Relaxed crystal structures

Zr5N2 (C2/c), relaxed in r2SCAN+rVV10:
{"group": "C2/c", "cell": {"a": 14.461, "b": 5.519, "c": 6.225, "beta": 104.11}, "sites": [["Zr", "4e", 0, 0.08, 0.25], ["Zr", "8f", 0.1028, 0.4351, 0.9749], ["Zr", "8f", 0.2043, 0.0682, 0.6358], ["N", "8f", 0.15, 0.2455, 0.3027]]}

Ti5N2 (C2/c), relaxed in r2SCAN+rVV10:
{"group": "C2/c", "cell": {"a": 13.227, "b": 4.978, "c": 5.716, "beta": 104.04}, "sites": [["Ti", "4e", 0, 0.0702, 0.25], ["Ti", "8f", 0.1014, 0.4404, 0.9796], ["Ti", "8f", 0.2061, 0.0657, 0.6344], ["N", "8f", 0.1487, 0.2425, 0.3028]]}

Pt5B2 (C2/c), relaxed in r2SCAN+rVV10:
{"group": "C2/c", "cell": {"a": 13.67, "b": 4.781, "c": 5.842, "beta": 103.1}, "sites": [["Pt", "4e", 0, 0.0746, 0.25], ["Pt", "8f", 0.0914, 0.399, 0.9444], ["Pt", "8f", 0.1972, 0.1172, 0.6504], ["B", "8f", 0.1472, 0.2587, 0.2906]]}

Hf5N2 (C2/c), relaxed in r2SCAN+rVV10:
{"group": "C2/c", "cell": {"a": 14.155, "b": 5.488, "c": 6.078, "beta": 104.48}, "sites": [["Hf", "4e", 0, 0.0882, 0.25], ["Hf", "8f", 0.1022, 0.4253, 0.9626], ["Hf", "8f", 0.2026, 0.0751, 0.6396], ["N", "8f", 0.1506, 0.2479, 0.3019]]}

PtBi2 (P31m), relaxed in r2SCAN:
{"group": "P31m", "cell": {"a": 6.626, "c": 6.35}, "sites": [["Pt", "3c", 0.266, 0, 0.363], ["Bi", "1a", 0, 0, 0.0325], ["Bi", "2b", "1/3", "2/3", 0.1509], ["Bi", "3c", 0.613, 0, 0.6281]]}

Pt5B2 (C2/c), relaxed in r2SCAN+rVV10:
{"group": "C2/c", "cell": {"a": 12.913, "b": 5.119, "c": 5.457, "beta": 96.17}, "sites": [["Pt", "4e", 0, 0.5628, 0.25], ["Pt", "8f", 0.0958, 0.0862, 0.4222], ["Pt", "8f", 0.2129, 0.5482, 0.3181], ["B", "8f", 0.113, 0.2953, 0.0742]]}
